Relaxed point defects in BiSb7Te12 (C2/m)

Each is one defect in a periodic cell, named by the atoms that it adds and removes. Nearby atoms may have rearranged, and its site needn't be the most stable one. Unless it was free, the lattice is the bulk crystal's, which may come from another functional.

One interstitial O atom (Bi4OSb28Te48), loosely relaxed in HSE06:
81
Lattice="-2.4927 8.5958 -10.3445 -2.4927 -8.5958 -10.3445 -14.898 0 0.0072" pbc="T T T"
Sb -14.944 0.035 -18.748
Bi -7.47 0 -18.7
Te -13.697 -2.107 -17.072
Te -17.374 0.119 -17.06
Te -13.679 2.149 -17.065
Te -6.214 2.273 -17.07
Te -10.063 0 -17.032
Te -6.194 -2.18 -16.947
Te -5.228 -0.439 -14.735
Te -8.867 -2.332 -14.097
Te -8.788 2.234 -14.063
Te -4.968 -4.413 -13.963
Te -12.447 -4.288 -13.958
Te -16.137 -2.061 -13.991
Te -12.434 0.005 -13.93
Te -16.088 2.162 -13.907
Te -4.949 4.233 -13.93
Te -12.433 4.318 -13.934
O -4.202 0.353 -12.999
Sb -3.82 -1.851 -12.566
Bi -7.54 -0.164 -12.646
Sb -7.447 -4.352 -12.354
Sb -7.459 4.276 -12.366
Sb -11.173 -6.448 -12.321
Sb -3.755 -6.434 -12.293
Sb -15 -4.284 -12.327
Sb -11.262 -2.199 -12.27
Sb -11.21 2.171 -12.281
Sb -14.928 4.324 -12.297
Sb -11.171 6.445 -12.273
Sb -3.744 6.416 -12.289
Sb -14.871 0.022 -12.247
Sb -3.587 2.1 -12.148
Te -13.676 -6.396 -10.365
Te -6.238 -6.436 -10.373
Te -2.54 -4.2 -10.408
Te -6.224 -2.112 -10.414
Te -9.889 0.006 -10.409
Te -6.239 6.41 -10.357
Te -9.948 -4.299 -10.344
Te -13.684 -2.174 -10.324
Te -6.183 2.147 -10.295
Te -13.669 2.174 -10.319
Te -9.957 4.297 -10.333
Te -13.662 6.457 -10.309
Te -17.381 8.56 -10.319
Te -17.325 -0.011 -10.237
Te -17.348 4.367 -10.222
Sb -8.663 -2.165 -8.451
Sb -5.062 4.107 -8.475
Sb -16.145 -6.376 -8.444
Sb -8.722 -6.437 -8.368
Sb -4.962 -4.271 -8.42
Bi -12.418 -0.009 -8.387
Sb -4.975 -0.048 -8.412
Sb -8.721 2.133 -8.373
Sb -8.731 6.45 -8.395
Sb -12.371 -4.278 -8.35
Sb -16.152 -2.155 -8.318
Sb -16.156 2.159 -8.331
Sb -12.398 4.311 -8.333
Sb -16.107 6.474 -8.311
Te -7.47 -4.273 -6.756
Te -14.909 -4.337 -6.722
Te -11.108 -2.224 -6.693
Te -3.762 -2.182 -6.71
Te -14.977 -0.01 -6.658
Te -7.469 -0.019 -6.748
Te -3.783 2.094 -6.732
Te -11.139 2.213 -6.667
Te -14.894 4.323 -6.667
Te -7.498 4.256 -6.749
Te -9.829 0.007 -3.654
Te -13.702 2.24 -3.668
Te -13.7 -2.231 -3.648
Te -6.191 -2.166 -3.61
Te -2.474 -0.032 -3.597
Te -6.19 2.123 -3.623
Bi -12.41 0.018 -1.965
Sb -4.957 -0.037 -1.925
Te -7.448 0.009 -0.006

One interstitial O atom (Bi4OSb28Te48, charge -2), loosely relaxed in HSE06:
81
Lattice="-2.4927 8.5958 -10.3445 -2.4927 -8.5958 -10.3445 -14.898 0 0.0072" pbc="T T T"
Sb -14.91 0.055 -18.756
Bi -7.524 -0.009 -18.74
Te -13.708 -2.153 -17.089
Te -17.431 -0.039 -17.102
Te -13.69 2.132 -17.064
Te -6.204 -2.235 -17.05
Te -10.064 -0.007 -17.042
Te -6.201 2.188 -17.046
Te -12.389 -4.289 -13.992
Te -4.955 -4.296 -13.958
Te -8.704 -2.225 -14.042
Te -16.109 -2.138 -14.001
Te -12.398 0.004 -13.983
Te -4.879 -0.015 -13.995
Te -16.143 2.138 -13.971
Te -8.755 2.207 -14.003
Te -5.024 4.284 -13.992
Te -12.416 4.279 -13.945
Sb -14.923 -4.289 -12.357
Sb -3.707 -2.169 -12.354
Sb -7.473 4.274 -12.351
Sb -3.775 6.421 -12.404
Sb -11.164 -6.424 -12.285
Sb -3.727 -6.357 -12.26
Sb -7.553 -4.276 -12.28
Sb -11.207 -2.16 -12.345
Sb -14.877 -0.014 -12.288
Bi -7.478 -0.014 -12.29
Sb -11.209 2.144 -12.273
Sb -3.68 2.068 -12.262
Sb -14.955 4.288 -12.305
Sb -11.158 6.449 -12.322
Te -13.651 -2.149 -10.56
Te -6.229 -6.433 -10.369
Te -17.348 -4.302 -10.372
Te -9.953 -4.275 -10.353
Te -6.151 -2.165 -10.365
Te -17.348 -0.005 -10.366
Te -6.207 2.153 -10.362
Te -2.525 4.322 -10.401
Te -6.257 6.43 -10.365
Te -9.961 -8.583 -10.333
Te -13.658 -6.404 -10.338
Te -9.975 -0.022 -10.32
Te -13.672 2.106 -10.321
Te -9.957 4.286 -10.339
Te -13.671 6.431 -10.345
Sb -16.181 -6.53 -8.449
Sb -8.776 -6.41 -8.374
Sb -8.596 -2.169 -8.387
Sb -4.919 -0.045 -8.415
Sb -8.705 2.125 -8.424
Sb -16.206 2.221 -8.429
Sb -12.388 4.269 -8.378
Sb -4.985 4.308 -8.375
Sb -16.127 6.43 -8.431
Sb -8.729 6.452 -8.385
Sb -4.879 -4.27 -8.339
Bi -12.534 -0.183 -8.147
Sb -12.62 -3.905 -8.006
Sb -15.683 -2.159 -8.025
O -13.675 -2.164 -7.473
Te -7.415 -0.003 -6.764
Te -3.775 2.159 -6.754
Te -14.93 4.325 -6.752
Te -7.469 4.279 -6.754
Te -7.423 -4.31 -6.743
Te -3.77 -2.147 -6.705
Te -11.13 2.21 -6.695
Te -15.064 -4.643 -6.538
Te -10.839 -2.164 -6.497
Te -15.107 0.297 -6.535
Te -13.708 -2.23 -3.663
Te -13.7 2.232 -3.676
Te -6.213 -2.142 -3.615
Te -9.819 0.03 -3.644
Te -2.529 0.015 -3.637
Te -6.196 2.166 -3.595
Sb -4.927 0.016 -1.923
Bi -12.394 0.057 -1.925
Te -0.035 -0.04 -0.048

One interstitial O atom (Bi4OSb28Te48, charge -1, atomic moments summing to 0.7 μB), loosely relaxed in HSE06:
81
Lattice="-2.4927 8.5958 -10.3445 -2.4927 -8.5958 -10.3445 -14.898 0 0.0072" pbc="T T T"
Sb -14.913 0.055 -18.752
Bi -7.524 -0.009 -18.74
Te -13.71 -2.154 -17.085
Te -17.42 -0.043 -17.09
Te -13.689 2.128 -17.061
Te -6.198 -2.232 -17.049
Te -10.058 -0.01 -17.04
Te -6.195 2.179 -17.035
Te -12.395 -4.285 -13.999
Te -4.955 -4.29 -13.966
Te -8.713 -2.224 -14.042
Te -16.107 -2.141 -14.002
Te -12.412 -0.006 -13.994
Te -4.877 -0.028 -13.997
Te -16.139 2.136 -13.978
Te -8.758 2.202 -14.01
Te -12.422 4.279 -13.955
Te -5.037 4.285 -14.009
Sb -14.926 -4.293 -12.357
Sb -11.207 -2.16 -12.352
Sb -3.707 -2.173 -12.355
Sb -7.474 4.278 -12.367
Sb -3.776 6.417 -12.416
Sb -11.156 -6.423 -12.297
Sb -3.723 -6.355 -12.268
Sb -7.556 -4.277 -12.284
Sb -14.879 -0.012 -12.289
Bi -7.478 -0.017 -12.288
Sb -11.211 2.143 -12.287
Sb -3.677 2.068 -12.27
Sb -14.96 4.289 -12.313
Sb -11.156 6.448 -12.333
Te -13.66 -2.147 -10.564
Te -6.225 -6.437 -10.37
Te -17.349 -4.313 -10.37
Te -9.941 -4.275 -10.356
Te -6.144 -2.165 -10.364
Te -17.352 0.005 -10.363
Te -6.207 2.154 -10.363
Te -2.53 4.325 -10.403
Te -6.265 6.432 -10.366
Te -9.96 -8.58 -10.336
Te -13.655 -6.413 -10.344
Te -9.968 -0.021 -10.32
Te -13.675 2.108 -10.324
Te -9.96 4.281 -10.339
Te -13.67 6.426 -10.347
Sb -16.179 -6.528 -8.439
Sb -8.778 -6.412 -8.365
Sb -8.588 -2.17 -8.374
Sb -4.923 -0.045 -8.404
Sb -8.708 2.127 -8.421
Sb -16.21 2.229 -8.425
Sb -12.395 4.268 -8.372
Sb -4.987 4.312 -8.365
Sb -16.127 6.429 -8.422
Sb -8.729 6.454 -8.388
Sb -4.877 -4.271 -8.319
Bi -12.536 -0.179 -8.145
Sb -12.629 -3.903 -7.998
Sb -15.674 -2.153 -8.009
O -13.671 -2.16 -7.474
Te -7.416 -4.316 -6.723
Te -3.768 -2.144 -6.693
Te -7.408 0.002 -6.747
Te -11.127 2.213 -6.692
Te -3.776 2.165 -6.745
Te -14.925 4.326 -6.74
Te -7.469 4.29 -6.747
Te -15.06 -4.635 -6.519
Te -10.834 -2.165 -6.497
Te -15.108 0.305 -6.53
Te -13.723 -2.23 -3.671
Te -13.697 2.229 -3.676
Te -6.217 -2.142 -3.63
Te -9.818 0.032 -3.646
Te -2.537 0.011 -3.648
Te -6.193 2.166 -3.609
Sb -4.92 0.016 -1.933
Bi -12.392 0.056 -1.926
Te -0.034 -0.041 -0.049
